Relaxed point defects in CaGe4O9 (C2)

Each is one defect in a periodic cell, named by the atoms that it adds and removes. Nearby atoms may have rearranged, and its site needn't be the most stable one. Unless it was free, the lattice is the bulk crystal's, which may come from another functional.

One Ge vacancy (Ca5Ge19O45), relaxed in r2SCAN:
69
Lattice="0.5516 -5.5593 -8.466 0.5516 5.5593 -8.466 10.389 0 -21.1629" pbc="T T T"
O 10.55 -0.949 -31.815
O 10.17 1.852 -31.276
Ge 10.064 -2.445 -31.03
Ca 7.495 -0.038 -29.452
O 9.724 0.706 -28.993
O 9.898 3.445 -28.937
O 8.467 -0.905 -27.38
Ge 10.087 -0.088 -27.44
O 7.933 1.952 -27.116
Ge 7.923 -2.398 -26.658
O 9.909 3.5 -26.073
O 10.122 0.883 -25.958
Ge 8.778 2.02 -25.479
O 8.913 -3.06 -25.347
O 7.5 0.725 -24.915
O 7.774 3.53 -24.772
Ge 9.851 -2.441 -23.981
O 9.427 1.823 -23.719
O 9.285 -0.918 -23.326
Ge 7.837 0.158 -23.28
O 6.341 -0.884 -23.223
O 6.249 1.886 -22.817
Ge 5.843 -2.397 -22.493
O 8.164 0.7 -21.623
O 8.079 3.461 -21.639
O 6.852 -3.047 -21.206
Ge 6.918 2.005 -21.079
O 5.571 0.749 -20.656
O 5.805 3.464 -20.496
Ge 7.748 -2.387 -19.822
O 7.595 1.87 -19.353
O 7.243 -0.869 -19.105
O 4.319 -0.93 -18.966
Ge 5.752 0.113 -19.039
O 4.095 1.784 -18.719
Ge 3.803 -2.377 -18.141
O 5.775 3.456 -17.524
O 6.025 0.712 -17.406
Ca 8.299 -0.036 -16.981
Ge 4.698 1.958 -16.948
Ca 4.674 5.517 -16.904
O 4.643 -3.011 -16.739
O 3.463 3.398 -16.617
O 3.443 0.659 -16.387
Ge 5.725 -2.387 -15.511
O 5.38 1.914 -15.227
Ge 3.724 0.042 -14.784
O 5.198 -0.922 -14.69
O 2.181 -0.843 -14.696
Ge 1.647 -2.414 -14.044
O 3.731 3.436 -13.271
O 3.873 0.835 -13.235
O 2.649 -3.02 -12.708
Ge 2.825 2.098 -12.406
O 1.446 0.85 -12.153
O 1.63 3.438 -11.914
Ge 3.665 -2.451 -11.39
O 3.604 1.89 -10.813
O 3.12 -0.93 -10.691
Ge 1.628 0.026 -10.596
O 1.629 3.452 -9.117
O 1.005 -3.266 -8.968
O 1.878 0.724 -9.018
Ca 0.594 5.443 -8.505
Ge 0.572 1.975 -8.417
O 1.598 -2.515 -7.821
O 1.451 1.95 -6.784
O 1.119 -0.955 -6.063
Ca 2.065 -0.038 -4.288
